Relaxed structures: Ti4Mn3Rh

A uniaxial stress strained Ti4Mn3Rh along [110]. Positive strain is tensile. The atoms and the rest of the lattice relaxed, so that the only stress is the imposed one.

Ti4Mn3Rh (P4/mmm), relaxed in PBEsol (VASP):
{"group": "P4/mmm", "cell": {"a": 2.96, "c": 11.931}, "sites": [["Mn", "1c", 0.5, 0.5, 0], ["Mn", "2h", 0.5, 0.5, 0.2475], ["Rh", "1d", 0.5, 0.5, 0.5], ["Ti", "2g", 0, 0, 0.1226], ["Ti", "2g", 0, 0, 0.3636]]}

Ti4Mn3Rh (P4/mmm), relaxed in rSCAN (VASP):
{"group": "P4/mmm", "cell": {"a": 2.98, "c": 12.001}, "sites": [["Mn", "1c", 0.5, 0.5, 0], ["Mn", "2h", 0.5, 0.5, 0.2483], ["Rh", "1d", 0.5, 0.5, 0.5], ["Ti", "2g", 0, 0, 0.1228], ["Ti", "2g", 0, 0, 0.3634]]}

Ti4Mn3Rh (P4/mmm), -1.5% uniaxial strain along [110], relaxed in r2SCAN (VASP):
{"group": "Cmmm", "cell": {"a": 4.16, "b": 4.258, "c": 12.063}, "sites": [["Mn", "2b", 0, 0.5, 0], ["Mn", "4l", 0, 0.5, 0.2479], ["Rh", "2c", 0, 0.5, 0.5], ["Ti", "4k", 0, 0, 0.1226], ["Ti", "4k", 0, 0, 0.3633]]}

Ti4Mn3Rh (P4/mmm), -1.5% uniaxial strain along [110], relaxed in PBEsol (VASP):
{"group": "Cmmm", "cell": {"a": 4.124, "b": 4.22, "c": 11.963}, "sites": [["Mn", "2b", 0, 0.5, 0], ["Mn", "4l", 0, 0.5, 0.2474], ["Rh", "2c", 0, 0.5, 0.5], ["Ti", "4k", 0, 0, 0.1226], ["Ti", "4k", 0, 0, 0.3634]]}

Ti4Mn3Rh (P4/mmm), -3% uniaxial strain along [110], relaxed in r2SCAN (VASP):
{"group": "Cmmm", "cell": {"a": 4.097, "b": 4.294, "c": 12.096}, "sites": [["Mn", "2b", 0, 0.5, 0], ["Mn", "4l", 0, 0.5, 0.2479], ["Rh", "2c", 0, 0.5, 0.5], ["Ti", "4k", 0, 0, 0.1226], ["Ti", "4k", 0, 0, 0.3631]]}

Ti4Mn3Rh (P4/mmm), -3% uniaxial strain along [110], relaxed in PBEsol (VASP):
{"group": "Cmmm", "cell": {"a": 4.061, "b": 4.254, "c": 11.999}, "sites": [["Mn", "2b", 0, 0.5, 0], ["Mn", "4l", 0, 0.5, 0.2473], ["Rh", "2c", 0, 0.5, 0.5], ["Ti", "4k", 0, 0, 0.1225], ["Ti", "4k", 0, 0, 0.3632]]}

Ti4Mn3Rh (P4/mmm), -4.5% uniaxial strain along [110], relaxed in r2SCAN (VASP):
{"group": "Cmmm", "cell": {"a": 4.034, "b": 4.332, "c": 12.129}, "sites": [["Mn", "2b", 0, 0.5, 0], ["Mn", "4l", 0, 0.5, 0.2477], ["Rh", "2c", 0, 0.5, 0.5], ["Ti", "4k", 0, 0, 0.1225], ["Ti", "4k", 0, 0, 0.3629]]}

Ti4Mn3Rh (P4/mmm), -4.5% uniaxial strain along [110], relaxed in PBEsol (VASP):
{"group": "Cmmm", "cell": {"a": 3.998, "b": 4.289, "c": 12.039}, "sites": [["Mn", "2b", 0, 0.5, 0], ["Mn", "4l", 0, 0.5, 0.2471], ["Rh", "2c", 0, 0.5, 0.5], ["Ti", "4k", 0, 0, 0.1224], ["Ti", "4k", 0, 0, 0.363]]}

Ti4Mn3Rh (P4/mmm), -4.5% uniaxial strain along [110], relaxed in rSCAN (VASP):
{"group": "Cmmm", "cell": {"a": 4.024, "b": 4.328, "c": 12.088}, "sites": [["Mn", "2b", 0, 0.5, 0], ["Mn", "4l", 0, 0.5, 0.2478], ["Rh", "2c", 0, 0.5, 0.5], ["Ti", "4k", 0, 0, 0.1226], ["Ti", "4k", 0, 0, 0.3626]]}

Ti4Mn3Rh (P4/mmm), -4.5% uniaxial strain along [110], other dimensions held, relaxed in r2SCAN (VASP):
{"group": "Cmmm", "cell": {"a": 4.034, "b": 4.224, "c": 12.033}, "sites": [["Mn", "2b", 0, 0.5, 0], ["Mn", "4l", 0, 0.5, 0.2476], ["Rh", "2c", 0, 0.5, 0.5], ["Ti", "4k", 0, 0, 0.1225], ["Ti", "4k", 0, 0, 0.3628]]}

Ti4Mn3Rh (P4/mmm), -4.5% uniaxial strain along [110], other dimensions held, relaxed in PBEsol (VASP):
{"group": "Cmmm", "cell": {"a": 3.998, "b": 4.187, "c": 11.931}, "sites": [["Mn", "2b", 0, 0.5, 0], ["Mn", "4l", 0, 0.5, 0.2469], ["Rh", "2c", 0, 0.5, 0.5], ["Ti", "4k", 0, 0, 0.1224], ["Ti", "4k", 0, 0, 0.3629]]}
